Relaxed surfaces of SrLa3Te4 (R-3m)

Miller indices refer to the conventional cell with roughly a = 4.6 Å, c = 45.0 Å. A slab's termination, or an adsorbate's site, needn't be the most stable one. Unless it was free, the lattice is the bulk crystal's, which may come from another functional.

A (01-18) slab (12 La, 4 Sr and 16 Te atoms), relaxed in r2SCAN+rVV10:
32
Lattice="4.5961 0 0 0 18.4192 0 0 0 25.5375" pbc="T T F"
Te 2.298 2.345 7.624
Te 2.298 6.849 7.623
Te 2.298 11.394 7.724
Te 2.298 16.204 7.728
Sr 0 13.816 7.938
La 0 9.031 8.094
La 0 0.119 8.181
La 0 4.621 8.158
La 2.298 2.295 10.949
La 2.298 6.833 10.948
La 2.298 16.282 11.035
Sr 2.298 11.544 11.065
Te 0 9.175 11.217
Te 0 13.911 11.188
Te 0 0.068 11.317
Te 0 4.586 11.291
Te 2.298 2.296 14.22
Te 2.298 16.197 14.246
Te 2.298 6.872 14.349
Te 2.298 11.608 14.321
La 0 4.501 14.502
Sr 0 9.239 14.473
La 0 0.068 14.589
La 0 13.95 14.59
La 2.298 2.244 17.357
La 2.298 11.752 17.443
La 2.298 16.162 17.379
Sr 2.298 6.967 17.6
Te 0 4.578 17.81
Te 0 9.389 17.813
Te 0 0.019 17.914
Te 0 13.934 17.915

A (0 1 -1 11) slab (24 La, 8 Sr and 32 Te atoms), relaxed in r2SCAN+rVV10:
64
Lattice="9.1921 0 0 2.298 20.9668 0 0 0 27.071" pbc="T T F"
Sr 9.198 0.631 7.887
Te 6.86 2.624 8.038
Te 2.33 2.641 8.058
Te 2.305 7.024 8.705
Te 6.886 7.041 8.684
La 4.608 4.779 8.833
La 9.179 4.793 8.868
Te 2.293 11.383 9.417
Te 6.897 11.383 9.448
La 4.592 9.139 9.614
La 9.195 9.122 9.618
Te 2.299 15.821 10.138
La 4.584 13.449 10.198
La 9.203 13.452 10.199
Te 6.893 15.789 10.158
Sr 4.635 18.131 10.638
Sr 9.154 18.132 10.639
Te 2.298 20.478 10.876
Te 6.896 20.498 10.939
La 2.333 1.894 11.259
La 6.861 1.911 11.25
Te 4.592 4.096 11.882
Te 9.197 4.057 11.899
La 2.281 6.378 11.995
La 6.911 6.363 11.962
Te 4.6 8.56 12.679
Te 9.188 8.577 12.693
La 2.301 10.829 12.724
La 6.89 10.832 12.736
Te 4.6 13.103 13.298
Te 9.188 13.099 13.297
Sr 2.296 15.425 13.518
Sr 6.896 15.426 13.553
Te 4.592 17.748 13.773
Te 9.196 17.752 13.774
La 2.302 20.019 14.335
La 6.891 20.022 14.347
Te 2.294 1.325 14.392
Te 6.899 1.307 14.378
La 4.614 3.507 15.076
La 9.175 3.522 15.109
Te 2.303 5.788 15.189
Te 6.889 5.828 15.172
La 4.561 7.99 15.812
La 9.225 7.973 15.821
Te 2.296 10.354 16.132
Te 6.894 10.373 16.195
Sr 4.557 12.72 16.433
Sr 9.231 12.72 16.432
Te 6.893 15.03 16.933
Te 2.299 15.062 16.913
La 4.608 17.403 16.872
La 9.182 17.399 16.872
La 2.302 0.745 17.457
La 6.891 0.762 17.453
Te 2.295 19.468 17.623
Te 6.899 19.469 17.654
La 2.286 5.105 18.238
La 6.908 5.091 18.203
Te 9.2 2.843 18.387
Te 4.589 2.861 18.365
Te 4.564 7.244 19.013
Te 9.226 7.26 19.033
Sr 6.888 9.254 19.184

A (01-15) slab (18 La, 6 Sr and 24 Te atoms), relaxed in r2SCAN+rVV10:
48
Lattice="9.1921 0 0 2.298 16.4504 0 0 0 26.567" pbc="T T F"
Sr 2.298 15.852 7.937
Te 4.605 13.814 8.172
Te 9.185 13.81 8.166
Te 4.607 9.477 9.005
Te 9.182 9.482 9.018
La 6.893 11.7 9.013
La 2.3 11.677 9.053
La 2.292 7.406 9.842
La 6.9 7.392 9.839
Te 4.594 5.121 9.906
Te 9.194 5.09 9.897
La 2.335 3.039 10.802
La 6.855 3.037 10.799
Te 4.595 0.742 10.916
Te 9.191 0.712 10.857
Sr 9.139 14.838 11.346
Sr 4.647 14.837 11.354
Te 6.895 12.509 12.032
Te 2.296 12.551 12.042
La 4.583 10.17 12.329
La 9.204 10.176 12.328
Te 2.294 8.007 12.818
Te 6.897 8.018 12.81
La 4.596 5.818 13.283
La 9.192 5.818 13.283
Te 6.898 3.628 13.749
Te 2.295 3.617 13.757
La 4.609 1.465 14.238
La 9.18 1.459 14.239
Te 9.194 15.535 14.525
Te 4.595 15.576 14.535
Sr 2.351 13.247 15.221
Sr 6.843 13.248 15.213
Te 4.597 10.893 15.651
Te 9.193 10.923 15.71
La 2.337 8.598 15.768
La 6.857 8.597 15.765
La 2.292 4.243 16.728
La 6.9 4.229 16.725
Te 4.598 6.514 16.661
Te 9.19 6.545 16.67
Te 9.203 2.153 17.549
La 9.19 16.408 17.514
Te 4.585 2.158 17.562
La 4.597 16.385 17.554
Te 2.306 14.276 18.401
Te 6.885 14.272 18.395
Sr 9.192 12.234 18.63
